Relaxed structures: amorphous SiO2/HfO2 with an oxide layer of 50% Al and 50% Yb

Each slab has the added oxide between SiO2 below and HfO2 above. Learned potentials melted, quenched and relaxed it. DFT then relaxed only its middle, for up to 12 steps.

A slab (Al4Hf24O108Si24Yb4), relaxed in r2SCAN:
164
Lattice="10.5 0 0 0 10.5 0 0 0 29" pbc="T T F"
O 2.996 5.014 5.179
O 5.246 6.572 5.52
O 5.366 3.873 5.58
Si 4.455 5.193 5.882
O 0.257 4.085 6.143
O 7.318 8.254 6.114
Si 1.819 4.564 6.246
O 7.016 1.911 6.319
O 10.146 8.079 6.468
Si 5.887 7.631 6.604
O 3.101 0.407 6.7
Si 5.922 2.995 6.84
O 2.465 3.141 6.768
O 1.563 6.036 6.91
O 4.772 8.794 6.857
Si 8.675 8.676 6.952
O 8.685 10.321 7.001
Si 0.922 7.451 7.349
O 2.119 8.527 7.286
Si 8.118 1.306 7.352
Si 3.167 1.871 7.448
Si 3.418 9.474 7.433
O 9.255 2.443 7.464
O 4.248 5.209 7.54
O 4.739 2.2 7.596
Si 10.026 3.853 7.597
O 6.521 4.073 7.931
O 9.201 5.213 7.997
O 6.17 6.789 7.978
Si 5.619 5.339 8.45
O 8.483 7.932 8.378
O 7.323 1.287 8.767
O 0.644 3.569 8.751
O 0.328 7.123 8.842
O 2.486 1.594 8.903
Si 9.276 6.598 8.896
O 3.622 9.763 9.036
Si 1.711 2.815 9.665
O 5.22 5.166 9.984
O 2.806 3.91 10.059
O 1.12 9.924 10.082
Si 2.646 9.368 10.293
Si 7.715 1.187 10.385
O 8.911 6.238 10.405
O 9.22 0.507 10.518
O 2.696 7.799 10.668
O 0.89 2.037 10.816
Si 0.266 0.537 10.932
Si 4.124 4.355 10.901
O 6.571 0.335 11.097
O 7.808 2.601 11.245
O 0.932 5.859 11.299
O 4.751 3.058 11.573
Si 9.859 5.884 11.677
O 3.168 10.24 11.654
Si 2.307 6.618 11.772
O 3.542 5.532 11.894
Yb 5.009 1.082 12.164
O 9.384 4.445 12.224
O 0.635 0.182 12.5
Si 8.12 3.492 12.587
O 9.581 6.984 12.805
Si 2.183 0.192 12.97
O 6.803 4.29 13.114
O 2.932 1.648 13.209
O 2.063 7.264 13.19
O 8.707 2.641 13.845
O 7.414 7.914 13.97
O 5.512 10.483 14.026
Al 5.553 4.699 14.19
Si 8.779 7.08 14.221
O 2.402 9.852 14.287
O 4.271 3.598 14.417
Si 2.9 2.758 14.478
O 1.512 3.5 14.515
Al 6.83 9.433 14.527
O 8.728 5.645 14.939
O 8.291 10.382 14.966
Yb 1.571 7.809 15.053
O 9.791 8.052 15.093
Al 8.459 1.636 15.231
O 5.549 6.047 15.284
Yb 10.251 4.227 15.376
O 3.691 8.051 15.561
Yb 4.051 10.239 15.68
O 2.969 1.728 15.774
O 6.974 2.099 16.022
O 1.093 5.863 15.966
Al 9.458 9.494 16
O 10.031 1.909 16.077
Si 5.035 7.359 16.067
O 6.015 8.764 16.104
O 0.657 9.826 16.331
Hf 1.279 1.332 16.965
O 8.67 9.701 17.546
O 2.709 10.318 17.531
O 5.161 0.396 17.628
O 10.342 4.19 17.645
O 4.868 6.925 17.646
Hf 6.217 2.253 17.773
O 2.295 7.524 17.832
O 4.988 3.951 17.863
Hf 0.985 5.876 17.936
O 10.263 7.477 17.948
O 7.295 7.379 18.052
O 7.517 3.777 18.214
Hf 6.687 9.421 18.211
Hf 1.101 9.095 18.329
Hf 6.396 5.555 18.406
O 0.447 0.539 18.557
O 2.58 2.216 18.623
O 7.354 0.972 18.782
O 2.601 5.413 19.145
Hf 3.748 0.32 19.227
Hf 3.674 3.715 19.348
Hf 9.181 4.03 19.336
Hf 3.661 7.357 19.317
Hf 9.126 0.326 19.421
Hf 8.839 7.452 19.424
O 5.058 9.089 19.571
O 4.936 2.065 19.807
O 7.858 5.654 19.756
O 10.372 5.668 19.827
O 2.573 9.141 19.761
O 9.797 2.224 19.892
O 5.059 5.694 19.879
O 7.764 9.149 19.865
O 10.274 9.057 19.909
O 3.839 0.391 21.496
O 9.09 0.392 21.485
O 3.84 3.87 21.494
O 9.091 3.869 21.486
O 3.853 7.38 21.491
O 9.104 7.38 21.481
O 1.12 0.382 21.692
O 6.368 0.382 21.691
O 1.12 3.875 21.692
O 6.369 3.875 21.691
O 1.131 7.378 21.682
O 6.379 7.379 21.679
Hf 0.004 2.128 21.975
Hf 5.252 2.129 21.982
Hf 0.016 5.626 21.968
Hf 5.264 5.628 21.973
Hf 0.016 9.129 21.967
Hf 5.263 9.129 21.975
Hf 2.594 0.38 23.083
Hf 7.847 0.381 23.074
Hf 2.595 3.875 23.082
Hf 7.847 3.875 23.075
Hf 2.602 7.377 23.076
Hf 7.853 7.378 23.067
O 3.898 5.628 23.446
O 9.148 5.627 23.437
O 3.898 9.131 23.447
O 9.149 9.132 23.436
O 1.446 2.128 23.505
O 3.89 2.131 23.463
O 6.699 2.13 23.503
O 9.14 2.13 23.454
O 1.457 5.631 23.499
O 6.708 5.633 23.495
O 1.456 9.125 23.498
O 6.71 9.126 23.497

A slab (Al4Hf24O108Si24Yb4), relaxed in r2SCAN:
164
Lattice="10.5 0 0 0 10.5 0 0 0 29" pbc="T T F"
O 10.183 8.895 5.259
O 0.717 1.18 5.483
O 9.416 6.224 5.531
O 10.373 3.712 5.608
O 7.665 4.291 5.88
O 4.187 0.811 5.977
O 5.076 3.48 6.022
Si 9.2 7.764 6.025
Si 0.645 10.102 5.955
O 7.568 8.087 6.079
O 2.205 9.547 6.11
O 2.51 2.918 6.159
Si 9.216 4.729 6.184
Si 0.905 2.618 6.285
O 4.89 8.663 6.432
Si 3.995 2.358 6.551
Si 6.223 4.49 6.628
O 5.842 6.102 6.59
Si 3.746 9.859 6.651
Si 6.169 7.696 6.888
O 10.27 10.38 7.288
O 9.73 7.758 7.56
O 9.373 4.705 7.814
O 0.59 2.769 7.905
O 4.166 2.169 8.171
O 6.368 3.982 8.156
Si 9.988 9.17 8.302
O 3.679 10.112 8.271
O 6.127 0.39 8.453
O 6.428 7.874 8.511
Si 10.389 3.931 8.827
Si 4.596 0.791 8.934
O 0.977 9.071 8.922
O 8.571 9.499 8.979
Si 6.924 9.389 9.105
O 2.738 7.047 9.264
O 1.179 4.674 9.462
Si 5.854 4.617 9.615
O 4.252 4.614 9.671
Al 2.736 5.383 9.782
Si 1.642 7.99 9.924
O 9.345 3.34 9.954
O 6.33 6.079 10.22
O 4.585 1.008 10.529
O 6.611 3.537 10.581
O 0.502 7.003 10.642
O 6.566 8.926 10.645
Si 8.108 3.167 10.99
O 10.445 0.036 11.059
Si 6.253 7.382 11.229
O 2.164 8.893 11.199
O 8.098 1.656 11.595
O 2.289 0.983 11.676
Si 3.795 1.516 11.829
O 2.58 5.948 11.756
O 4.707 7.508 11.823
Si 1.361 10.176 11.771
Si 0.893 6.11 11.945
O 0.55 4.534 12.116
O 3.808 3.117 12.249
O 8.509 4.149 12.283
O 7.292 7.125 12.426
Hf 9.381 0.62 12.601
Si 3.767 6.602 12.762
Si 9.939 3.855 13.045
O 0.179 6.82 13.193
O 4.37 1.13 13.347
O 10.196 2.274 13.303
O 0.783 9.942 13.29
O 4.827 5.528 13.393
Yb 8.495 6.347 13.844
Si 3.99 2.682 13.858
O 2.906 7.163 14.014
O 9.655 4.436 14.523
O 8.793 0.394 14.555
Yb 0.939 8.269 14.643
O 2.691 3.073 14.691
O 5.295 3.396 14.699
O 9.083 8.193 14.66
Si 5.368 5.073 14.833
O 6.884 5.472 15.274
Si 8.938 9.554 15.497
Yb 9.56 2.449 15.605
O 4.278 5.629 15.943
Al 2.933 6.867 15.906
O 1.151 6.408 15.997
O 4.238 1.473 16.075
O 7.511 2.882 16.141
O 2.988 8.632 16.095
O 0.913 1.673 16.236
O 10.442 9.619 16.181
Al 2.587 2.334 16.299
Al 5.819 2.261 16.321
O 7.715 9.597 16.523
O 9.657 3.979 17.317
Hf 7.611 4.634 17.276
Yb 3.882 10.116 17.323
O 5.612 3.594 17.512
O 2.655 3.751 17.495
Hf 0.575 5.495 17.701
O 9.259 6.423 17.727
Hf 0.646 0.252 17.793
O 6.14 1.06 17.766
O 9.327 1.405 17.771
O 2.71 6.417 17.838
O 2.542 1.223 17.893
O 6.102 6.025 17.953
Hf 4.246 5.049 18.095
Hf 7.873 -0.001 18.289
O 1.956 9.36 18.492
O 9.721 9.534 18.746
O 4.505 8.653 18.761
O 7.7 3.689 19.071
O 7.402 8.826 19.23
Hf 2.483 2.606 19.349
Hf 9.562 2.8 19.271
O 0.763 3.937 19.305
Hf 9.265 7.679 19.32
Hf 2.664 7.782 19.321
Hf 5.867 2.412 19.358
Hf 6.009 7.43 19.378
O 0.701 6.789 19.531
O 4.21 3.746 19.618
O 0.67 1.367 19.716
O 4.249 1.252 19.852
O 7.671 1.272 19.886
O 4.233 6.372 19.854
O 7.763 6.45 19.936
O 2.466 2.43 21.457
O 5.966 2.427 21.458
O 9.472 2.432 21.459
O 2.465 7.679 21.456
O 5.969 7.676 21.453
O 9.477 7.682 21.456
O 5.965 5.15 21.65
O 2.463 5.152 21.654
O 9.466 5.152 21.65
O 2.467 10.402 21.657
O 5.966 10.4 21.651
O 9.468 10.402 21.656
Hf 0.717 1.018 21.943
Hf 4.216 1.016 21.942
Hf 7.716 1.014 21.943
Hf 0.715 6.269 21.94
Hf 4.214 6.264 21.936
Hf 7.715 6.264 21.938
Hf 2.462 3.679 23.043
Hf 5.963 3.678 23.042
Hf 9.466 3.681 23.043
Hf 2.467 8.928 23.042
Hf 5.966 8.926 23.04
Hf 9.469 8.93 23.044
O 0.716 2.388 23.416
O 4.214 2.383 23.415
O 7.712 2.383 23.414
O 0.716 7.636 23.416
O 4.217 7.631 23.409
O 7.717 7.633 23.409
O 0.712 4.83 23.469
O 4.215 4.824 23.464
O 7.714 4.825 23.465
O 0.718 10.078 23.473
O 4.218 10.073 23.467
O 7.715 10.074 23.468

A slab (Al4Hf24O108Si24Yb4), relaxed in r2SCAN:
164
Lattice="10.5 0 0 0 10.5 0 0 0 29" pbc="T T F"
O 1.71 0.561 5.415
O 2.025 3.406 5.542
O 2.77 6.049 5.804
O 9.518 6.581 5.794
O 8.828 3.955 5.853
O 4.935 7.755 5.918
O 2.35 8.626 5.922
O 10.242 9.147 5.888
Si 1.447 2 6.135
O 10.325 1.927 6.258
Si 1.227 9.735 6.258
O 7.623 1.511 6.363
Si 3.375 7.465 6.373
Si 2.111 4.739 6.518
O 7.717 8.217 6.469
Si 8.882 2.516 6.63
Si 9.522 5.212 6.637
Si 9.323 7.994 6.577
Si 6.15 8.318 6.889
O 0.576 4.932 7.017
O 5.924 9.937 6.981
Si 6.875 0.625 7.529
O 2.175 1.933 7.593
O 3.033 4.495 7.814
O 1.116 10.161 7.847
O 8.635 5.38 8.005
O 3.365 7.484 7.998
O 9.944 7.774 8.083
O 8.842 2.826 8.228
O 5.944 7.46 8.269
O 8.086 10.448 8.374
O 5.98 1.523 8.521
Si 1.67 0.915 8.745
Si 8.258 4.146 8.98
Si 4.543 7.228 9.088
O 0.169 1.444 9.203
O 6.67 3.954 9.203
Si 3.335 4.406 9.363
Si 9.277 0.599 9.495
O 4.194 3.091 9.616
Si 9.539 8.213 9.612
Si 5.747 2.674 9.654
O 4.182 5.743 9.67
O 7.946 8.027 9.79
O 9.934 9.706 9.984
O 2.497 0.65 10.095
O 1.958 4.237 10.254
O 8.867 4.248 10.452
O 5.275 7.761 10.509
O 8.572 1.315 10.726
O 10.353 7.421 10.789
Si 6.878 7.815 10.988
O 6.085 2.377 11.18
O 2.165 6.511 11.398
O 1.932 9.008 11.457
Si 1.592 5.025 11.606
O 7.673 6.425 11.634
Si 2.613 10.466 11.589
Si 8.774 5.227 11.71
Si 1.126 7.684 11.819
O 4.164 10.469 11.916
O 10.472 5.2 12.055
O 6.823 9.002 12.053
Yb 7.779 2.324 12.261
Al 5.673 10.145 12.677
O 1.694 0.57 12.841
O 2.311 4.422 12.922
O 8.418 4.391 13.056
O 0.78 7.401 13.395
O 6.691 0.969 13.457
Yb 9.92 5.653 14.254
O 5.173 9.675 14.314
Si 1.366 0.897 14.389
O 10.295 1.447 14.525
Hf 2.868 5.115 14.659
O 2.376 2.059 14.83
O 3.209 7.003 14.928
O 7.045 7.48 14.91
O 9.626 7.604 15.198
Hf 6.272 0.506 15.361
O 1.112 5.172 15.483
Yb 5.161 7.886 15.485
O 1.347 10.146 15.539
Yb 1.216 7.859 15.61
O 8.286 2.696 15.749
Si 9.289 1.438 15.802
O 4.18 4.159 15.823
O 8.305 0.115 15.894
O 8.421 5.551 15.913
Si 8.229 7.202 15.93
Al 3.437 2.506 16.101
O 4.775 1.422 16.234
O 5.953 9.479 16.677
Al 8.162 4.104 16.86
O 5.542 6.59 17.249
O 10.074 1.245 17.261
O 2.251 3.093 17.285
O 0.16 6.611 17.347
O 8.13 7.874 17.438
O 6.521 4.113 17.527
Al 4.809 4.931 17.491
O 9.805 3.931 17.598
O 3.03 5.733 17.698
O 2.005 8.54 17.683
Hf 1.192 10.364 17.748
O 6.696 1.188 17.824
Hf 1.13 4.848 17.772
O 3.022 0.67 17.88
Hf 8.157 10.154 18.028
Hf 4.938 10.447 18.13
O 10.036 9.3 18.479
O 4.454 3.608 18.75
O 4.406 8.684 18.864
Hf 3.033 7.251 19.044
Hf 6.349 7.407 18.978
Hf 9.848 7.363 18.969
Hf 2.828 2.391 19.135
Hf 6.347 2.73 19.102
O 6.787 9.34 19.112
Hf 9.857 2.509 19.171
O 8.143 3.429 19.436
O 1.161 3.63 19.436
O 1.11 1.013 19.494
O 8.559 0.875 19.564
O 1.152 6.395 19.576
O 8.132 6.483 19.564
O 4.745 1.255 19.656
O 4.747 6.254 19.653
O 2.934 2.262 21.233
O 6.434 2.269 21.238
O 9.928 2.266 21.227
O 2.943 7.51 21.228
O 6.449 7.517 21.232
O 9.933 7.512 21.223
O 2.939 4.983 21.429
O 6.438 4.99 21.435
O 9.938 4.984 21.425
O 2.941 10.235 21.42
O 6.439 10.239 21.427
O 9.936 10.238 21.417
Hf 1.187 0.85 21.706
Hf 4.689 0.853 21.719
Hf 8.187 0.857 21.712
Hf 1.188 6.096 21.71
Hf 4.689 6.101 21.717
Hf 8.191 6.105 21.714
Hf 2.935 3.512 22.82
Hf 6.436 3.519 22.825
Hf 9.934 3.513 22.817
Hf 2.94 8.764 22.811
Hf 6.444 8.767 22.817
Hf 9.939 8.766 22.807
O 1.179 2.216 23.181
O 4.682 2.219 23.194
O 8.187 2.224 23.19
O 1.186 4.66 23.244
O 4.683 4.662 23.249
O 8.188 4.667 23.245
O 1.188 7.469 23.176
O 4.694 7.47 23.187
O 8.199 7.473 23.189
O 1.19 9.91 23.231
O 4.689 9.91 23.241
O 8.192 9.917 23.239

A slab (Al4Hf24O108Si24Yb4), relaxed in r2SCAN:
164
Lattice="10.5 0 0 0 10.5 0 0 0 29" pbc="T T F"
O 8.546 9.016 5.257
O 9.991 1.163 5.454
O 8.214 6.169 5.487
O 1.482 3.083 5.882
O 9.409 3.753 5.9
Si 7.879 7.685 6.021
Si 9.007 10.452 6.009
O 6.736 4.058 6.083
O 7.59 0.715 6.225
Si 10.462 2.546 6.243
O 2.165 5.665 6.166
O 6.249 7.796 6.176
Si 8.198 4.75 6.33
O 4.088 3.887 6.503
O 3.49 7.952 6.469
Si 2.477 4.132 6.651
O 5.176 10.099 6.692
Si 4.969 8.501 6.914
Si 5.566 3.624 7.131
Si 2.273 7.023 7.064
O 0.841 7.789 7.113
Si 6.334 0.602 7.244
O 9.816 9.944 7.334
O 5.664 2.043 7.444
O 8.616 7.689 7.458
O 10.492 2.224 7.826
Si 10.016 8.405 7.835
O 8.33 4.993 7.946
O 2.137 4.033 8.235
O 5.89 4.426 8.53
O 4.992 8.235 8.503
O 6.987 0.029 8.609
O 2.608 6.528 8.589
Si 7.31 4.896 9.211
Si 0.221 1.627 9.287
O 1.543 0.681 9.37
Si 2.251 5.15 9.396
O 10.263 8.292 9.413
O 4.3 0.148 9.573
O 9.345 0.89 9.62
Si 4.381 9.013 9.761
Si 7.921 0.253 9.955
O 7.756 3.667 10.15
O 6.98 6.252 10.124
O 2.811 8.966 10.241
Si 2.766 0.149 10.279
O 0.408 2.765 10.377
O 3.332 4.497 10.377
O 0.954 5.278 10.363
O 8.347 9.41 10.766
Si 9.732 8.493 10.929
O 7.114 1.229 10.966
O 5.281 8.364 10.951
O 5.377 3.187 11.162
Si 6.932 2.8 11.261
Si 0.48 4.04 11.329
Si 6.013 6.943 11.251
Si 4.357 4.351 11.587
O 2.912 0.832 11.711
O 4.948 5.847 11.699
O 9.171 7.19 11.657
O 0.502 9.029 11.821
O 9.569 4.424 11.952
O 1.409 3.615 12.571
O 7.412 3.228 12.742
O 6.527 7.399 12.775
O 3.827 4.026 13.063
Al 8.255 6.999 13.064
Al 3.406 0.47 13.337
Si 8.745 4.009 13.279
Si 1.227 8.773 13.299
O 2.885 9.208 13.379
Si 2.5 3.366 13.717
O 8.336 5.472 13.901
O 1.119 7.279 13.864
Hf 4.804 8.334 13.997
O 5.033 10.415 13.974
O 2.834 1.861 14.232
O 9.516 3.082 14.294
O 0.488 9.835 14.263
O 8.534 7.976 14.452
O 8.326 0.118 14.946
O 3.798 7.002 14.946
Al 9.523 9.358 15.038
O 2.047 4.135 15.097
Hf 6.555 0.137 15.517
Yb 1.584 6.326 15.677
O 5.801 8.651 15.739
O 4.811 4.078 15.966
Hf 8.582 6.584 15.986
O 10.144 5.427 16.112
O 6.901 5.466 16.123
O 6.105 1.925 16.225
Yb 10.045 3.255 16.244
O 9.987 8.304 16.389
Al 6.514 3.736 16.535
Yb 4.902 6.148 16.556
Hf 3.126 3.491 16.828
O 8.215 3.425 17.16
O 3.072 5.346 17.424
O 2.053 10.408 17.548
O 7.065 0.011 17.588
O 1.216 3.295 17.563
O 1.647 7.425 17.551
O 7.811 7.319 17.729
O 9.807 0.243 17.795
Hf 0.57 9.153 17.904
O 3.781 2.061 18.099
Hf 5.739 1.574 18.26
O 6.068 3.593 18.31
Yb 6.061 8.697 18.262
O 4.568 7.237 18.414
O 4.81 10.351 18.914
O 9.63 5.115 19.12
Hf 2.749 6.946 19.13
Hf 2.901 0.371 19.206
Hf 7.963 3.727 19.228
Hf 8.597 0.119 19.284
O 9.556 2.409 19.382
Hf 0.662 3.584 19.436
O 9.789 8.715 19.413
Hf 8.713 6.927 19.473
O 2.071 8.895 19.711
O 7.133 1.724 19.756
O 1.756 1.914 19.897
O 1.767 5.35 19.859
O 7.24 5.538 19.888
O 7.32 8.938 19.868
O 3.183 0.149 21.473
O 8.435 0.151 21.482
O 3.181 3.653 21.475
O 8.432 3.654 21.482
O 8.434 7.15 21.481
O 3.183 7.151 21.474
O 0.655 0.156 21.673
O 5.907 0.158 21.673
O 0.653 3.655 21.67
O 5.906 3.657 21.673
O 0.656 7.155 21.672
O 5.908 7.157 21.675
Hf 1.769 1.907 21.958
Hf 7.021 1.907 21.965
Hf 1.77 5.405 21.958
Hf 7.022 5.406 21.967
Hf 1.771 8.905 21.959
Hf 7.023 8.907 21.966
Hf 4.434 0.155 23.058
Hf 9.687 0.155 23.065
Hf 4.434 3.655 23.059
Hf 9.687 3.655 23.064
Hf 4.434 7.155 23.06
Hf 9.687 7.155 23.064
O 3.139 1.904 23.429
O 8.391 1.907 23.438
O 3.141 5.407 23.43
O 8.392 5.407 23.44
O 3.141 8.903 23.431
O 8.393 8.903 23.439
O 0.333 1.906 23.486
O 5.58 1.906 23.486
O 0.334 5.404 23.485
O 5.581 5.405 23.487
O 0.333 8.906 23.485
O 5.581 8.908 23.486

A slab (Al4Hf24O108Si24Yb4), relaxed in r2SCAN:
164
Lattice="10.5 0 0 0 10.5 0 0 0 29" pbc="T T F"
O 1.194 2.421 5.279
O 9.444 0.815 5.638
O 3.773 2.955 5.704
O 1.853 4.984 5.661
O 1.628 7.661 5.756
O 5.391 8.342 5.913
O 7.312 9.922 5.937
Si 2.246 3.444 5.997
O 3.962 6.274 5.983
O 5.031 0.62 6.053
Si 0.433 1.247 6.101
O 1.341 10.381 6.058
O 9.752 8.802 6.227
Si 2.404 6.354 6.351
O 6.418 5.698 6.484
Si 0.856 8.887 6.495
Si 5.823 9.786 6.526
Si 8.786 10.09 6.49
Si 4.861 2.137 6.611
O 6.269 3.005 6.623
Si 5.295 6.881 6.626
Si 6.443 4.4 7.476
O 0.125 1.775 7.604
O 2.088 3.343 7.595
O 2.34 6.485 7.981
O 1.108 8.76 8.092
O 8.699 10.322 8.105
O 4.353 1.982 8.162
O 5.27 7.155 8.228
O 5.719 9.681 8.155
O 5.158 4.375 8.471
O 7.704 4.504 8.507
Si 0.986 2.712 8.584
Si 1.553 7.498 8.994
O 7.622 8.175 9.072
Si 5.941 8.342 9.084
O 0.121 3.906 9.231
O 0.291 6.539 9.439
Si 8.595 9.442 9.484
O 1.98 1.897 9.555
Si 3.609 2.07 9.616
Si 4.799 4.788 10.029
Si 7.62 4.331 10.138
O 10.035 9.255 10.184
Si 10.473 5.158 10.253
O 3.993 3.449 10.396
O 2.083 8.133 10.38
O 7.526 2.809 10.587
O 5.584 8.358 10.618
O 6.248 5.069 10.685
O 8.874 5.209 10.709
O 3.853 5.99 10.71
O 7.601 10.046 10.734
O 3.968 0.964 10.778
Si 0.843 9.03 11.199
O 1.539 10.434 11.502
Si 6.821 8.784 11.639
O 0.7 5.117 11.663
Yb 6.773 1.338 11.806
Si 2.739 0.916 12.001
Si 3.33 6.677 12.068
O 7.787 7.688 12.155
O 2.269 2.341 12.439
O 0.467 8.079 12.384
O 3.855 8.101 12.49
O 5.947 9.719 12.678
Yb 9.589 6.578 12.778
O 3.566 0.146 13.172
O 8.018 1.3 13.264
O 2.75 5.861 13.275
Si 4.456 9.341 13.364
Yb 1.299 3.864 13.6
O 10.188 5.161 14.277
O 5.079 5.811 14.661
O 9.356 7.488 14.652
Al 8.488 0.63 14.771
O 0.271 2.473 14.786
O 4.652 8.961 14.874
O 9.831 10.053 14.907
Al 3.423 5.718 15.054
O 2.474 4.28 15.339
Si 10.188 8.635 15.519
O 7.031 0.039 15.616
O 1.241 8.159 15.65
O 7.702 4.975 15.817
Al 6.277 5.99 15.853
Al 6.015 9.159 15.885
Hf 9.505 5.894 16.003
O 8.717 1.701 16.177
Si 10.113 2.555 16.207
O 6.836 7.65 16.154
O 3.186 6.387 16.712
O 9.737 3.97 16.968
O 9.481 8.169 16.956
O 0.661 2.114 17.432
O 6.078 2.65 17.544
Yb 2.224 4.365 17.487
O 5.882 5.589 17.539
O 0.656 6.104 17.461
Hf 2.077 7.912 17.515
Hf 7.216 0.934 17.626
O 3.279 2.413 17.648
O 6.01 9.55 17.623
O 3.358 9.654 17.561
O 0.911 9.731 17.675
O 8.422 6.122 17.923
Hf 7.523 4.198 18.025
Hf 2.22 0.765 18.077
Hf 7.67 8.077 18.094
O 8.439 10.01 18.425
O 8.377 2.25 18.605
Hf 4.741 2.584 19.094
O 3.702 4.454 19.08
O 3.691 7.682 19.055
Hf 10.162 2.783 19.232
Hf 4.852 6.044 19.166
Hf 10.055 6.091 19.207
Hf 10.196 9.44 19.19
Hf 4.686 9.525 19.163
O 6.111 0.828 19.488
O 0.988 4.316 19.515
O 1.029 7.803 19.481
O 3.581 0.763 19.557
O 0.748 0.863 19.645
O 8.951 4.408 19.555
O 6.228 7.801 19.574
O 9.003 7.818 19.625
O 6.229 4.271 19.651
O 5.067 2.57 21.263
O 10.317 2.571 21.261
O 5.066 6.073 21.262
O 10.316 6.073 21.26
O 5.066 9.57 21.26
O 10.316 9.573 21.26
O 2.345 2.564 21.457
O 7.594 2.565 21.458
O 2.344 6.062 21.457
O 7.595 6.063 21.459
O 2.344 9.564 21.457
O 7.594 9.564 21.456
Hf 1.231 0.814 21.746
Hf 6.481 0.813 21.745
Hf 1.232 4.314 21.745
Hf 6.482 4.315 21.747
Hf 1.232 7.814 21.743
Hf 6.482 7.814 21.745
Hf 3.817 2.563 22.847
Hf 9.068 2.564 22.847
Hf 3.817 6.063 22.846
Hf 9.068 6.064 22.845
Hf 3.818 9.562 22.845
Hf 9.067 9.564 22.846
O 5.113 0.815 23.218
O 10.363 0.819 23.219
O 5.112 4.318 23.218
O 10.363 4.319 23.216
O 5.113 7.818 23.218
O 10.363 7.819 23.216
O 2.672 0.813 23.271
O 7.922 0.814 23.27
O 2.671 4.313 23.272
O 7.922 4.314 23.274
O 2.672 7.812 23.27
O 7.923 7.814 23.271

A slab (Al4Hf24O108Si24Yb4), relaxed in r2SCAN:
164
Lattice="10.5 0 0 0 10.5 0 0 0 29" pbc="T T F"
O 4.05 3.231 5.398
O 6.595 4.036 5.47
O 1.349 4.02 5.65
O 7.47 6.649 5.661
O 6.12 1.372 5.807
O 5.039 7.69 5.816
O 3.249 5.728 5.88
Si 5.555 2.891 5.982
O 6.96 9.418 6.017
Si 2.902 4.169 6.13
O 9.084 4.483 6.069
Si 7.578 5.099 6.235
Si 6.583 7.89 6.297
O 8.576 0.774 6.489
Si 0.034 3.964 6.635
Si 3.808 7.034 6.645
Si 7.029 0.372 6.743
O 2.605 8.134 6.754
O 0.008 2.388 7.022
O 0.534 10.145 6.987
Si 9.966 0.881 7.299
O 5.448 2.96 7.589
Si 1.488 8.949 7.64
O 2.979 3.756 7.721
O 0.316 5.029 7.826
O 6.995 5.216 7.77
O 6.71 7.757 7.921
O 4.504 6.445 8.019
O 0.514 7.755 8.196
O 6.599 0.377 8.368
Si 4.164 3.02 8.546
Si 6.077 6.374 8.488
O 2.411 9.719 8.726
O 9.461 0.794 8.829
Si 0.559 6.25 8.837
O 3.743 1.508 8.954
O 1.328 1.58 9.337
Si 2.576 0.6 9.546
O 4.867 3.685 9.848
O 9.696 5.849 9.773
Si 10.344 1.624 9.935
Si 6.839 0.365 9.997
O 9.986 3.175 10.007
O 5.884 6.151 10.046
O 7.654 4.229 10.154
O 1.465 6.643 10.178
O 6.783 1.916 10.492
Si 9.188 4.494 10.509
Si 6.321 3.447 10.628
O 8.099 10.099 10.728
O 5.601 10.133 10.763
O 2.705 0.245 11.098
O 10.31 0.769 11.286
O 10.19 8.53 11.256
Si 5.08 5.668 11.395
Si 0.875 7.435 11.507
Si 9.426 9.944 11.677
O 3.537 5.658 11.765
O 5.88 4.306 11.961
O 9.445 4.531 12.116
O 2.094 8.327 12.168
O 5.489 6.983 12.271
Si 2.647 9.868 12.432
Si 5.619 10.11 12.398
O 0.631 6.396 12.766
O 4.174 9.441 12.79
O 5.983 1.045 13.03
O 6.669 9.086 13.092
Si 0.007 4.943 13.252
O 9.355 10.087 13.275
Si 6.482 7.514 13.43
Yb 3.494 6.923 13.532
O 1.172 3.873 13.557
O 7.878 6.809 13.56
O 1.994 0.118 13.673
O 5.382 7.193 14.627
Al 6.309 0.936 14.745
Al 2.41 3.76 14.782
O 9.787 5.036 14.753
O 3.533 5.111 14.761
O 3.252 2.292 15.131
Hf 9.8 0.016 15.156
O 4.975 10.396 15.195
O 2.848 8.4 15.258
Hf 3.015 0.384 15.466
O 7.82 0.388 15.504
Yb 8.662 6.896 15.457
O 10.155 8.486 15.501
O 9.796 2.042 15.56
Yb 5.401 4.322 15.617
O 6.475 2.453 15.683
Al 10.254 3.69 15.859
O 7.133 5.382 16.245
O 7.213 8.352 16.168
Al 1.318 8.486 16.18
Yb 4.963 8.5 16.241
O 1.431 4.12 16.295
O 1.194 10.319 16.26
Hf 7.899 1.814 17.102
O 1.23 7.018 17.226
O 4.158 4.08 17.332
O 9.294 3.706 17.413
O 3.97 6.846 17.387
O 3.784 10.273 17.365
O 9.256 0.107 17.475
Hf 2.502 5.413 17.568
O 8.867 6.972 17.746
Hf 7.804 9.126 17.858
O 6.697 0.438 18.093
Hf 7.768 5.131 18.099
O 6.798 3.258 18.229
O 5.95 8.568 18.457
O 1.067 1.845 18.924
O 1.035 5.181 18.947
Hf 10.456 7.114 19.005
O 0.854 8.893 18.985
Hf 4.815 10.479 18.966
Hf 0.001 0.171 19.11
Hf 5.019 3.681 19.083
O 6.166 5.58 19.146
Hf 10.428 3.42 19.196
Hf 4.781 7.095 19.177
O 4.216 1.861 19.491
O 9.058 1.86 19.543
O 3.63 5.307 19.543
O 9.087 5.221 19.644
O 8.892 8.841 19.573
O 3.784 8.82 19.68
O 4.968 0.076 21.225
O 10.216 0.077 21.218
O 4.965 3.572 21.226
O 10.215 3.573 21.221
O 4.963 7.07 21.219
O 10.212 7.072 21.214
O 2.438 0.075 21.419
O 7.685 0.071 21.416
O 2.435 3.573 21.42
O 7.684 3.571 21.418
O 2.431 7.073 21.409
O 7.683 7.072 21.408
Hf 3.552 1.825 21.71
Hf 8.8 1.822 21.703
Hf 3.549 5.325 21.703
Hf 8.799 5.322 21.697
Hf 3.549 8.822 21.701
Hf 8.799 8.822 21.695
Hf 0.962 0.072 22.806
Hf 6.213 0.069 22.81
Hf 0.96 3.573 22.809
Hf 6.213 3.571 22.811
Hf 0.96 7.072 22.801
Hf 6.212 7.07 22.803
O 2.106 1.823 23.233
O 4.915 1.825 23.189
O 7.357 1.819 23.229
O 10.163 1.825 23.18
O 2.104 5.325 23.227
O 4.913 5.325 23.181
O 7.357 5.323 23.225
O 10.162 5.328 23.176
O 2.107 8.82 23.226
O 4.915 8.821 23.176
O 7.358 8.818 23.226
O 10.164 8.823 23.171
